Relaxed structures from a DFT study of these cases:
- S in place of one Al atom in the top plane of the Al/Rh-terminated RhAl(110) surface
- S in place of one Al atom 2.2 Å below the Al/Rh-terminated RhAl(110) surface
- S in place of one Al atom 4.3 Å below the Al/Rh-terminated RhAl(110) surface

They can include metastable forms, forms that only their symmetry keeps from distorting, and reference structures, such as a clean host or a free molecule. Many lattices were held, and may come from another functional. Learned potentials proposed many of the starting structures, and made any amorphous part.

A slab (35 Al, 36 Rh and 1 S atoms), relaxed in rev-vdW-DF2 with the first 24 atoms held:
72
Lattice="8.9631 0 0 -2.9877 8.4505 0 0 0 24.1" pbc="T T F"
Rh 4.482 0 5.5
Al 1.992 0.704 5.5
Rh -0.498 1.408 5.5
Al 5.975 2.113 5.5
Rh 3.486 2.817 5.5
Al 0.996 3.521 5.5
Rh -1.494 4.225 5.5
Al 4.979 4.929 5.5
Rh 2.49 5.634 5.5
Al 0 6.338 5.5
Rh -2.49 7.042 5.5
Al 3.984 7.746 5.5
Al 0 0 7.613
Rh 6.473 0.704 7.613
Al 3.984 1.408 7.613
Rh 1.494 2.113 7.613
Al -0.996 2.817 7.613
Rh 5.477 3.521 7.613
Al 2.988 4.225 7.613
Rh 0.498 4.929 7.613
Al -1.992 5.634 7.613
Rh 4.482 6.338 7.613
Al 1.992 7.042 7.613
Rh -0.498 7.746 7.613
Rh 4.482 0 9.721
Al 1.991 0.703 9.71
Rh 8.463 1.407 9.714
Al 5.976 2.112 9.71
Rh 3.483 2.815 9.724
Al 0.995 3.522 9.712
Rh -1.492 4.227 9.713
Al 4.979 4.93 9.711
Rh 2.492 5.634 9.729
Al 0.002 6.338 9.713
Rh -2.49 7.042 9.718
Al 3.983 7.745 9.715
Rh 6.479 0.709 11.816
Al 3.985 1.407 11.845
Rh 1.478 2.105 11.814
Al -0.996 2.817 11.834
Rh 5.49 3.526 11.804
Rh 0.5 4.929 11.818
Al -1.988 5.635 11.837
Rh 4.486 6.337 11.827
Rh -0.508 7.745 11.815
Al 5.972 8.446 11.838
Al 2.991 4.215 11.85
Al 1.985 7.056 11.855
Rh 4.475 0.005 13.889
Rh 8.447 1.395 13.904
Rh 3.488 2.833 13.885
Rh -1.478 4.225 13.892
Rh 2.485 5.633 13.9
Rh -2.482 7.043 13.915
Al 2.008 0.726 13.959
Al 5.948 2.122 13.963
Al 1.005 3.506 13.966
Al 4.986 4.92 13.965
Al 0.006 6.345 13.97
Al 3.969 7.743 13.968
Rh 6.428 0.731 15.945
Rh -0.498 7.79 15.949
Rh 1.46 2.081 15.954
Rh 5.55 3.546 15.955
Rh 0.503 4.915 15.96
Rh 4.48 6.323 15.96
Al -0.963 2.787 16.114
Al 3.016 4.16 16.08
Al -1.982 5.647 16.12
Al 2.028 6.929 16.119
Al 5.939 8.443 16.106
S 4.3 0.478 17.048

A slab (35 Al, 36 Rh and 1 S atoms), relaxed in rev-vdW-DF2 with the first 24 atoms held:
72
Lattice="8.9631 0 0 -2.9877 8.4505 0 0 0 24.1" pbc="T T F"
Rh 4.482 0 5.5
Al 1.992 0.704 5.5
Rh -0.498 1.408 5.5
Al 5.975 2.113 5.5
Rh 3.486 2.817 5.5
Al 0.996 3.521 5.5
Rh -1.494 4.225 5.5
Al 4.979 4.929 5.5
Rh 2.49 5.634 5.5
Al 0 6.338 5.5
Rh -2.49 7.042 5.5
Al 3.984 7.746 5.5
Al 0 0 7.613
Rh 6.473 0.704 7.613
Al 3.984 1.408 7.613
Rh 1.494 2.113 7.613
Al -0.996 2.817 7.613
Rh 5.477 3.521 7.613
Al 2.988 4.225 7.613
Rh 0.498 4.929 7.613
Al -1.992 5.634 7.613
Rh 4.482 6.338 7.613
Al 1.992 7.042 7.613
Rh -0.498 7.746 7.613
Rh 4.491 0.006 9.712
Al 1.993 0.701 9.713
Rh 8.461 1.406 9.726
Al 5.975 2.113 9.72
Rh 3.49 2.819 9.727
Al 0.995 3.524 9.713
Rh 7.46 4.22 9.712
Al 4.98 4.929 9.719
Rh 2.504 5.635 9.715
Al 0 6.338 9.707
Rh 6.459 7.04 9.715
Al 3.983 7.747 9.719
Rh 6.466 0.699 11.84
Al 3.984 1.41 11.849
Rh 1.494 2.113 11.815
Al 7.966 2.815 11.849
Rh 5.485 3.526 11.84
Al 2.988 4.226 11.85
Rh 0.506 4.907 11.769
Al -1.979 5.639 11.82
Rh 4.481 6.338 11.847
Al 1.978 7.036 11.821
Rh -0.506 7.769 11.769
Al 5.975 8.449 11.849
Rh 8.463 1.406 13.914
Rh 3.487 2.819 13.915
Rh -1.461 4.257 13.898
Rh 2.439 5.639 13.903
Rh -2.44 7.036 13.902
Rh 1.462 8.42 13.899
Al 1.98 0.743 13.951
Al 5.975 2.112 13.985
Al 1.008 3.481 13.951
Al 4.967 4.94 13.994
Al 3.995 7.735 13.994
S -0.007 6.333 14.343
Rh 6.476 0.702 15.975
Rh 1.494 2.112 15.99
Rh 5.475 3.522 15.974
Rh 0.508 4.894 15.989
Rh 4.482 6.337 15.988
Rh -0.508 7.779 15.988
Al 8.951 0 16.197
Al 3.993 1.412 16.188
Al 7.958 2.811 16.189
Al 3 4.225 16.196
Al 6.904 5.605 16.308
Al 2.058 7.069 16.303

A slab (35 Al, 36 Rh and 1 S atoms), relaxed in rev-vdW-DF2 with the first 24 atoms held:
72
Lattice="8.9631 0 0 -2.9877 8.4505 0 0 0 24.1" pbc="T T F"
Rh 4.482 0 5.5
Al 1.992 0.704 5.5
Rh -0.498 1.408 5.5
Al 5.975 2.113 5.5
Rh 3.486 2.817 5.5
Al 0.996 3.521 5.5
Rh -1.494 4.225 5.5
Al 4.979 4.929 5.5
Rh 2.49 5.634 5.5
Al 0 6.338 5.5
Rh -2.49 7.042 5.5
Al 3.984 7.746 5.5
Al 0 0 7.613
Rh 6.473 0.704 7.613
Al 3.984 1.408 7.613
Rh 1.494 2.113 7.613
Al -0.996 2.817 7.613
Rh 5.477 3.521 7.613
Al 2.988 4.225 7.613
Rh 0.498 4.929 7.613
Al -1.992 5.634 7.613
Rh 4.482 6.338 7.613
Al 1.992 7.042 7.613
Rh -0.498 7.746 7.613
Rh 4.482 0 9.716
Al 1.991 0.702 9.717
Rh -0.496 1.41 9.73
Al 5.977 2.112 9.717
Rh 3.494 2.793 9.688
Al 1.005 3.525 9.703
Rh -1.493 4.226 9.729
Al 4.969 4.925 9.708
Rh 2.482 5.657 9.688
Al -0.001 6.338 9.717
Rh 6.473 7.041 9.729
Al 3.985 7.748 9.717
Rh 6.477 0.705 11.832
Al 3.994 1.379 11.826
Rh 1.498 2.122 11.828
Rh 5.47 3.525 11.828
Rh 0.51 4.924 11.828
Rh 4.48 6.332 11.828
Al 1.984 7.072 11.826
Rh -0.502 7.745 11.832
Al 7.955 2.82 11.857
Al -1.982 5.631 11.857
Al 5.975 8.449 11.855
S 2.967 4.218 12.093
Rh 4.482 0 13.92
Rh 8.464 1.404 13.917
Rh 3.481 2.826 13.881
Rh -1.493 4.225 13.923
Rh 2.496 5.624 13.881
Rh -2.487 7.046 13.918
Al 1.99 0.699 13.998
Al 5.981 2.11 13.996
Al 0.949 3.503 14.036
Al 5.025 4.947 14.032
Al -0.005 6.34 13.997
Al 3.986 7.75 13.997
Rh 6.476 0.707 15.989
Rh 1.504 2.109 15.995
Rh 5.468 3.508 15.992
Rh 0.507 4.941 15.994
Rh 4.471 6.34 15.993
Rh -0.499 7.742 15.99
Al 3.987 1.394 16.212
Al -0.997 2.822 16.195
Al 2.988 4.225 16.215
Al 6.972 5.628 16.195
Al 1.989 7.055 16.212
Al -2.988 8.449 16.183
